Relaxed structures from a DFT study of N on O's site in a stack of monoclinic HfO2(001) between TaN(001) electrodes

They can include metastable forms and reference structures, such as a clean host or a free molecule. Learned potentials proposed many of the starting structures, and made any amorphous part.

A periodic cell (Hf60N66O119Ta65), relaxed in r2SCAN:
310
Lattice="11.465 0 0 0.1213 11.555 0 -0.4724 -0.1275 27.6599" pbc="T T T"
N 3.853 3.577 0.011
Ta 7.652 6.768 0.043
Ta 5.319 8.23 0.003
N 7.378 8.986 0.029
Ta 2.734 10.21 0.036
Ta 6.761 11.236 0.001
Ta 11.304 0.103 0.079
Ta 8.792 2.339 0.069
Ta 1.744 3.242 0.088
Ta 5.96 3.821 0.1
Ta 10.262 4.742 0.15
Ta 0.916 7.49 0.138
Ta 9.669 9.297 0.106
N 9.223 11.531 0.099
N 8.119 4.445 0.168
N 0.956 5.25 0.161
Ta 3.131 5.778 0.233
N 3.078 7.967 0.249
Ta 6.186 1.675 1.98
Ta 5.815 6.421 2.03
Ta 9.981 7.343 2.033
Ta 4.606 10.73 2.039
Ta 2.144 0.7 2.132
Ta 10.693 2.701 2.057
Ta 0.277 9.77 2.064
N 6.907 11.11 2.149
Ta 9.238 0.045 2.217
N 11.376 0.533 2.161
N 8.399 2.041 2.195
N 1.462 3.049 2.197
Ta 3.599 3.737 2.2
N 6.007 3.992 2.214
N 10.36 5.014 2.232
N 3.894 5.839 2.249
N 7.977 6.645 2.164
N 5.125 8.541 2.175
Ta 7.358 8.839 2.228
N 2.468 10.003 2.197
N 4.095 1.462 2.293
Ta 8.232 4.211 2.336
Ta 1.152 5.309 2.31
N 0.618 7.583 2.312
Ta 2.772 7.694 2.288
N 9.487 9.491 2.309
N 4.658 10.514 4.231
N 1.942 0.997 4.303
N 6.346 1.824 4.273
N 10.922 2.595 4.313
N 3.936 3.547 4.324
Ta 6.21 3.948 4.346
Ta 10.134 4.537 4.307
N 8.077 5.008 4.283
N 5.606 6.238 4.349
Ta 7.785 7.017 4.299
N 9.994 7.346 4.307
N 7.465 9.249 4.29
N 0.451 9.756 4.275
N 8.778 0.041 4.401
Ta 11.13 0.438 4.369
Ta 8.554 2.18 4.394
Ta 1.719 3.284 4.361
N 0.661 5.178 4.353
Ta 3.37 5.8 4.381
N 3.018 8.052 4.408
Ta 5.357 8.409 4.356
Ta 9.742 9.595 4.43
Ta 2.555 10.368 4.354
Ta 4.225 1.21 4.491
Ta 0.769 7.348 4.486
Ta 6.693 11.234 4.465
Ta 8.177 4.315 6.282
N 10.359 4.661 6.429
Ta 1.041 5.203 6.445
N 8.015 6.67 6.435
Ta 7.279 8.784 6.361
N 0.192 0.678 6.474
Ta 2.311 0.817 6.488
Ta 10.563 2.48 6.536
N 1.477 3.046 6.488
Ta 3.597 3.874 6.47
N 5.991 4.049 6.512
N 3.8 6.01 6.536
Ta 10.132 6.904 6.511
Ta 2.694 7.81 6.516
N 0.56 8.001 6.517
N 5.008 8.466 6.506
N 9.484 9.296 6.532
Ta 0.139 10.063 6.457
N 2.468 10.127 6.482
Ta 4.739 10.627 6.493
Ta 8.992 0.019 6.605
Ta 6.288 1.608 6.566
N 4.185 1.884 6.574
N 8.357 2.221 6.646
Ta 5.822 6.35 6.626
N 7.031 10.99 6.555
Ta 11.165 0.52 8.548
N 8.146 4.449 8.498
Ta 10.179 4.961 8.538
Ta 3.034 5.837 8.539
Ta 0.604 7.216 8.519
Ta 4.331 0.911 8.561
Ta 1.918 3.202 8.58
N 3.879 3.813 8.603
Ta 6.044 4.228 8.64
Ta 7.727 6.619 8.647
Ta 5.433 8.358 8.585
N 7.402 8.848 8.57
Ta 9.605 9.48 8.615
N 0.146 9.802 8.625
Ta 2.134 10.368 8.575
N 4.743 10.367 8.605
N 2.09 1.002 8.651
Ta 8.488 1.934 8.737
N 9.903 7.158 8.653
N 2.629 8.113 8.746
Ta 6.92 11.084 8.655
N 6.31 1.758 8.837
N 10.511 2.731 8.769
N 0.952 5.078 8.765
N 5.457 6.226 8.925
N 9.111 11.508 8.964
O 0.022 1.251 10.621
O 10.071 5.023 10.575
O 5.141 8.238 10.62
O 9.485 8.917 10.644
O 1.77 10.184 10.622
O 4.223 0.093 10.682
O 2.395 3.051 10.66
O 6.33 4.192 10.72
O 3.157 6.151 10.693
O 0.438 7.391 10.652
O 6.891 10.681 10.663
O 7.697 6.68 10.844
Hf 2.285 8.139 10.831
Hf 10.541 3.093 11.048
Hf 5.749 6.197 11.153
Hf 9.951 6.941 11.462
Hf 3.415 1.603 11.586
Hf 5.107 10.017 11.628
Hf 7.184 2.575 11.722
Hf 8.443 10.098 11.828
Hf 2.512 4.671 11.943
Hf 0.539 11.332 11.883
O 5.226 2.164 12.195
O 0.526 4.292 12.209
O 9.988 11.251 12.174
O 3.369 9.029 12.308
O 9.185 2.789 12.594
O 2.182 0.471 12.748
O 4.48 5.012 12.697
O 6.737 9.647 12.945
O 7.555 0.646 12.99
O 9.732 5.515 13.112
O 5.685 7.173 13.059
O 2.983 2.957 13.212
O 9.038 8.388 13.155
O 0.851 9.714 13.158
O -0.058 1.222 13.495
O 6.915 3.664 13.45
O 2.194 6.01 13.479
O 4.627 10.904 13.455
Hf 0.153 5.542 13.943
Hf 9.41 0.93 13.952
Hf 4.917 3.283 14.033
Hf 2.73 10.106 14.009
Hf 7.218 7.893 14.132
Hf 4.066 6.512 14.319
Hf 10.91 8.76 14.301
Hf 8.637 4.291 14.357
Hf 1.607 1.907 14.457
Hf 6.39 11.261 14.45
O 9.902 10.609 14.692
O 0.759 3.715 14.815
O 7.728 6.081 14.81
O 3.268 8.362 14.823
O 5.464 1.532 14.891
O 9.432 2.54 15.299
O 4.993 4.906 15.324
O 0.362 7.164 15.321
O 2.587 0.235 15.375
O 7.244 9.513 15.422
O 7.949 0.484 15.666
O 3.442 2.803 15.729
O 10.276 5.086 15.656
O 5.735 7.438 15.697
O 1.215 9.69 15.655
O 2.981 6.2 16.14
O 9.765 8.461 16.09
O 0.583 1.559 16.22
O 7.506 3.924 16.194
O 5.265 10.859 16.189
Hf 6.59 5.714 16.634
Hf 2.071 8.007 16.576
Hf 8.976 10.339 16.581
Hf 4.293 1.148 16.666
Hf -0.23 3.428 16.657
Hf 8.013 2.141 17.023
Hf 10.327 6.712 17.001
Hf 5.79 9.07 17.045
Hf 1.264 11.322 17.006
Hf 3.37 4.44 17.09
O 10.706 11.066 17.344
O 8.32 6.405 17.431
O 3.79 8.714 17.442
O 6.039 1.745 17.524
N 1.459 3.998 17.547
O 0.751 7.03 17.942
O 2.999 0.099 17.991
O 9.9 2.385 18.013
O 7.676 9.342 17.963
O 5.355 4.714 18.051
O 1.516 9.473 18.226
O 8.319 0.253 18.255
O 10.575 4.885 18.296
O 6.08 7.186 18.339
O 3.806 2.547 18.396
O 9.961 7.721 18.829
O 5.413 10.167 18.84
O 0.757 0.819 18.912
O 7.655 3.188 18.882
O 3.085 5.569 18.869
Hf 10.219 0.517 19.206
Hf 1.071 5.13 19.224
Hf 7.979 7.435 19.243
Hf 3.407 9.798 19.191
Hf 5.664 2.866 19.326
Hf 0.249 8.435 19.579
Hf 7.145 10.849 19.599
Hf 2.444 1.634 19.708
Hf 9.402 3.84 19.671
Hf 4.821 6.139 19.704
O 10.599 10.151 19.838
O 8.468 5.64 20.119
O 3.986 8.005 20.092
O 6.228 1.136 20.236
O 1.631 3.468 20.295
O 7.979 9.144 20.496
O 3.387 -0.07 20.587
O 1.157 6.825 20.559
O 10.288 2.152 20.673
O 5.713 4.477 20.701
O 1.952 9.391 20.742
O 8.714 0.121 20.859
O 10.972 4.726 20.916
O 6.532 7.005 21.025
O 4.206 2.468 21.094
O 1.475 1.32 21.546
O 3.638 5.779 21.514
O 10.653 8.12 21.499
O 6.087 10.555 21.471
O 8.26 3.448 21.636
Hf 9.698 9.873 21.729
Hf 2.741 7.629 21.753
Hf 0.428 3.077 21.941
Hf 7.41 5.265 21.916
Hf 5.114 0.825 22.025
Hf 2.122 10.997 22.111
Hf 6.439 8.751 22.151
O 0.035 10.825 22.168
Hf 8.716 1.586 22.264
Hf 10.868 6.291 22.403
Hf 4.22 4.139 22.488
O 4.515 8.171 22.763
O 8.915 6.009 23.006
O 8.299 8.911 22.982
O 6.839 1.362 23.103
O 2.265 3.405 23.109
O 1.503 6.691 23.208
O 2.271 9.125 23.239
O 3.984 11.191 23.193
O 5.921 5.059 23.305
O 10.433 2.019 23.378
O -0.002 4.514 23.398
O 9.177 11.294 23.436
O 4.549 2.228 23.742
O 1.57 0.452 24.049
Hf -0.392 -0.06 24.095
O 6.145 9.488 24.08
O 10.815 7.134 24.283
O 3.585 5.088 24.381
Hf 4.1 9.393 24.388
Hf 1.591 5.037 24.57
O -0.287 9.656 24.589
Hf 7.955 10.122 24.64
Hf 2.716 1.9 24.696
Hf 1.069 8.283 24.712
Hf 6.132 1.857 25.202
Hf 5.312 5.803 25.312
Hf 9.218 6.707 25.384
Hf 10.2 2.76 25.494
O 1.223 3.139 25.541
O 8.23 2.273 25.573
O 7.223 6.426 25.561
O 4.598 7.788 25.571
O 6.776 11.425 25.621
O 5.74 3.806 25.724
O 9.851 4.759 25.686
O 8.893 8.812 25.714
O 2.442 9.533 25.675
O 10.64 0.701 25.828
O 1.443 6.583 25.916
N 6.088 1.673 27.462
N 5.029 5.878 27.502
N 9.503 6.874 27.512
N 0.018 9.451 27.457
N 4.349 10.454 27.465
N 1.547 0.773 27.631
Ta 3.804 1.203 27.602
N 10.525 2.573 27.564

A periodic cell (Hf60N66O119Ta65), relaxed in HSE06:
310
Lattice="11.465 0 0 0.1213 11.555 0 -0.4724 -0.1275 27.6599" pbc="T T T"
N 3.777 3.621 0.016
Ta 7.715 6.673 0.037
Ta 5.371 8.213 0.045
N 7.356 8.895 0.014
Ta 6.782 11.319 0.025
Ta 11.214 0.163 0.136
Ta 8.801 2.411 0.055
Ta 1.728 3.087 0.136
Ta 5.851 3.839 0.095
Ta 10.315 4.701 0.138
Ta 9.434 9.131 0.107
Ta 2.785 10.187 0.079
N 9.17 11.48 0.092
N 8.12 4.447 0.189
N 0.966 5.231 0.196
Ta 0.827 7.562 0.168
Ta 3.022 5.876 0.267
N 3.061 8.032 0.266
Ta 6.193 1.667 1.997
Ta 5.811 6.415 2.031
Ta 9.964 7.302 2.029
Ta 2.113 0.713 2.132
Ta 10.672 2.711 2.072
Ta 0.268 9.865 2.128
Ta 4.578 10.716 2.077
Ta 9.244 0.02 2.173
N 8.411 2.036 2.17
N 1.457 3.045 2.232
Ta 3.578 3.775 2.211
N 5.991 3.988 2.198
N 10.343 5 2.239
N 7.957 6.644 2.172
N 5.097 8.535 2.19
N 2.452 10.026 2.244
N 6.893 11.091 2.156
N 11.366 0.578 2.253
N 4.072 1.456 2.268
Ta 8.215 4.219 2.348
Ta 1.13 5.301 2.337
N 3.888 5.874 2.25
N 0.598 7.61 2.324
Ta 2.739 7.721 2.305
Ta 7.334 8.86 2.263
N 9.525 9.458 2.301
N 1.967 0.972 4.306
N 6.335 1.846 4.255
N 10.882 2.584 4.322
N 3.931 3.561 4.32
Ta 10.108 4.541 4.325
N 8.059 5.015 4.28
N 5.608 6.251 4.343
Ta 7.774 7.023 4.297
N 9.979 7.327 4.305
Ta 5.36 8.426 4.343
N 7.459 9.26 4.316
N 0.442 9.753 4.316
N 4.647 10.511 4.256
N 8.796 0.029 4.357
Ta 11.121 0.432 4.432
Ta 8.535 2.175 4.376
Ta 1.716 3.291 4.378
Ta 6.203 3.955 4.353
N 0.619 5.163 4.361
Ta 3.388 5.822 4.379
N 3.024 8.048 4.406
Ta 2.525 10.363 4.406
Ta 4.242 1.209 4.464
Ta 0.736 7.348 4.491
Ta 9.72 9.574 4.456
Ta 6.691 11.257 4.481
Ta 8.171 4.316 6.272
N 10.345 4.627 6.435
Ta 1.031 5.179 6.43
N 8.001 6.668 6.429
Ta 7.287 8.777 6.362
N 0.267 0.652 6.482
Ta 2.347 0.801 6.485
Ta 6.302 1.616 6.531
N 4.2 1.883 6.548
Ta 10.578 2.426 6.539
N 1.489 3.033 6.48
Ta 3.595 3.862 6.463
N 5.999 4.051 6.5
N 3.799 5.999 6.533
Ta 10.116 6.895 6.518
Ta 2.679 7.796 6.502
N 0.546 7.995 6.517
N 5.01 8.443 6.503
N 9.474 9.286 6.534
Ta 0.107 10.059 6.464
N 2.458 10.116 6.506
Ta 4.768 10.598 6.494
Ta 8.974 0.006 6.582
N 8.372 2.224 6.641
Ta 5.818 6.352 6.625
N 7.014 10.979 6.562
Ta 11.2 0.523 8.53
Ta 4.352 0.904 8.533
N 8.144 4.451 8.487
Ta 10.163 4.959 8.522
Ta 3.025 5.82 8.523
Ta 0.614 7.193 8.503
N 2.107 1 8.649
Ta 1.933 3.185 8.559
N 3.889 3.803 8.588
Ta 6.049 4.245 8.617
Ta 7.727 6.609 8.647
Ta 5.436 8.342 8.577
N 7.4 8.835 8.559
Ta 9.618 9.485 8.599
N 0.16 9.823 8.62
N 4.711 10.345 8.618
Ta 2.171 10.368 8.575
Ta 6.883 11.056 8.648
Ta 8.485 1.904 8.712
N 0.943 5.058 8.742
N 9.91 7.144 8.659
N 2.622 8.09 8.728
N 6.33 1.721 8.803
N 10.487 2.717 8.763
N 5.46 6.225 8.91
N 9.087 11.492 8.915
O 0.029 1.244 10.613
O 10.076 5.015 10.564
O 0.45 7.387 10.624
O 5.133 8.23 10.61
O 9.491 8.925 10.628
O 1.797 10.176 10.608
O 4.259 0.126 10.67
O 2.428 3.043 10.652
O 6.327 4.187 10.701
O 3.152 6.138 10.677
O 6.898 10.663 10.651
O 7.704 6.674 10.83
Hf 2.297 8.124 10.814
Hf 10.529 3.082 11.017
Hf 5.76 6.196 11.134
Hf 9.961 6.937 11.434
Hf 3.424 1.601 11.596
Hf 5.107 10.02 11.606
Hf 7.187 2.585 11.717
Hf 8.447 10.092 11.825
Hf 2.514 4.662 11.935
Hf 0.546 11.326 11.873
O 5.237 2.171 12.203
O 0.535 4.285 12.202
O 9.999 11.239 12.172
O 3.374 9.026 12.298
O 9.182 2.78 12.581
O 2.184 0.468 12.74
O 4.476 5.009 12.697
O 6.73 9.641 12.934
O 7.567 0.627 12.984
O 9.738 5.509 13.103
O 5.699 7.156 13.05
O 9.034 8.395 13.141
O 2.992 2.95 13.211
O 0.86 9.723 13.159
O 6.924 3.667 13.443
O 4.631 10.908 13.433
O -0.051 1.212 13.485
O 2.201 6.003 13.47
Hf 9.419 0.928 13.942
Hf 0.159 5.544 13.927
Hf 4.926 3.286 14.031
Hf 2.74 10.103 14.001
Hf 7.221 7.893 14.125
Hf 4.07 6.51 14.313
Hf 10.916 8.757 14.292
Hf 8.644 4.297 14.356
Hf 6.392 11.263 14.44
Hf 1.605 1.907 14.453
O 9.91 10.608 14.69
O 0.765 3.714 14.815
O 7.734 6.084 14.813
O 3.274 8.358 14.82
O 5.469 1.531 14.89
O 9.43 2.541 15.291
O 4.999 4.91 15.321
O 0.364 7.165 15.323
O 2.585 0.238 15.368
O 7.244 9.518 15.412
O 10.286 5.085 15.648
O 7.957 0.482 15.658
O 3.456 2.805 15.729
O 5.748 7.439 15.691
O 1.231 9.685 15.655
O 2.99 6.199 16.133
O 9.767 8.459 16.073
O 0.584 1.558 16.21
O 7.512 3.927 16.187
O 5.265 10.858 16.175
Hf -0.221 3.428 16.65
Hf 6.598 5.714 16.628
Hf 2.079 8.002 16.571
Hf 8.981 10.335 16.568
Hf 4.3 1.145 16.66
Hf 8.014 2.141 17.017
Hf 10.333 6.713 16.997
Hf 5.79 9.073 17.04
Hf 1.266 11.321 17.002
Hf 3.372 4.438 17.091
O 10.709 11.065 17.343
O 8.327 6.407 17.432
O 3.794 8.716 17.443
O 6.043 1.746 17.525
N 1.463 3.996 17.553
O 2.999 0.101 17.984
O 9.898 2.393 18.008
O 0.755 7.034 17.951
O 7.673 9.35 17.954
O 5.353 4.721 18.05
O 8.328 0.256 18.247
O 1.525 9.475 18.228
O 10.584 4.889 18.289
O 6.091 7.185 18.336
O 3.815 2.545 18.396
O 9.967 7.739 18.812
O 5.416 10.174 18.828
O 0.76 0.828 18.897
O 7.66 3.193 18.872
O 3.089 5.572 18.868
Hf 10.224 0.524 19.193
Hf 1.077 5.133 19.221
Hf 7.988 7.444 19.233
Hf 3.412 9.803 19.187
Hf 5.672 2.874 19.322
Hf 0.251 8.443 19.584
Hf 7.144 10.863 19.591
Hf 2.443 1.639 19.704
Hf 9.404 3.85 19.667
Hf 4.825 6.146 19.704
O 10.617 10.168 19.844
O 8.474 5.648 20.12
O 3.992 8.008 20.094
O 6.233 1.146 20.236
O 1.634 3.469 20.3
O 7.973 9.157 20.485
O 3.377 -0.063 20.581
O 1.143 6.827 20.585
O 10.286 2.159 20.672
O 5.722 4.487 20.702
O 1.965 9.387 20.748
O 8.721 0.128 20.855
O 10.976 4.725 20.904
O 6.548 7.014 21.024
O 4.219 2.475 21.098
O 1.463 1.314 21.534
O 3.648 5.784 21.511
O 10.633 8.124 21.477
O 6.085 10.566 21.454
O 8.268 3.455 21.632
Hf 9.696 9.885 21.719
Hf 2.758 7.634 21.759
Hf 0.426 3.074 21.933
Hf 7.422 5.274 21.915
Hf 5.123 0.832 22.023
Hf 6.445 8.767 22.139
Hf 2.125 10.997 22.116
O 0.043 10.789 22.202
Hf 8.724 1.593 22.265
Hf 10.907 6.307 22.386
Hf 4.232 4.149 22.495
O 4.531 8.18 22.762
O 8.939 6.01 23.01
O 8.294 8.942 22.974
O 6.847 1.369 23.104
O 2.275 3.395 23.124
O 1.532 6.702 23.224
O 3.983 11.202 23.187
O 5.928 5.065 23.304
O 2.292 9.129 23.253
O 10.43 2.027 23.387
O 0.036 4.534 23.368
O 9.194 11.29 23.436
O 4.558 2.237 23.742
O 1.568 0.475 24.042
Hf -0.383 -0.077 24.118
O 6.153 9.522 24.062
O 10.844 7.148 24.266
O 3.588 5.091 24.386
Hf 4.119 9.398 24.389
Hf 1.593 5.043 24.576
Hf 7.953 10.138 24.647
Hf 2.711 1.925 24.683
Hf 1.107 8.282 24.745
O -0.241 9.659 24.673
Hf 6.127 1.877 25.214
Hf 5.315 5.823 25.323
Hf 9.237 6.676 25.34
Hf 10.194 2.733 25.527
O 6.638 -0.107 25.627
O 8.213 2.29 25.581
O 1.234 3.144 25.563
O 7.247 6.378 25.565
O 4.629 7.8 25.576
O 5.721 3.823 25.747
O 9.902 4.748 25.685
O 8.844 8.76 25.682
O 2.49 9.542 25.691
O 10.58 0.669 25.831
O 1.44 6.57 25.945
N 6.086 1.724 27.475
N 5.039 5.898 27.507
N 9.535 6.85 27.482
N 4.368 10.525 27.522
N 1.563 0.785 27.618
Ta 3.828 1.253 27.629
N 10.545 2.481 27.592
N -0.136 9.563 27.583
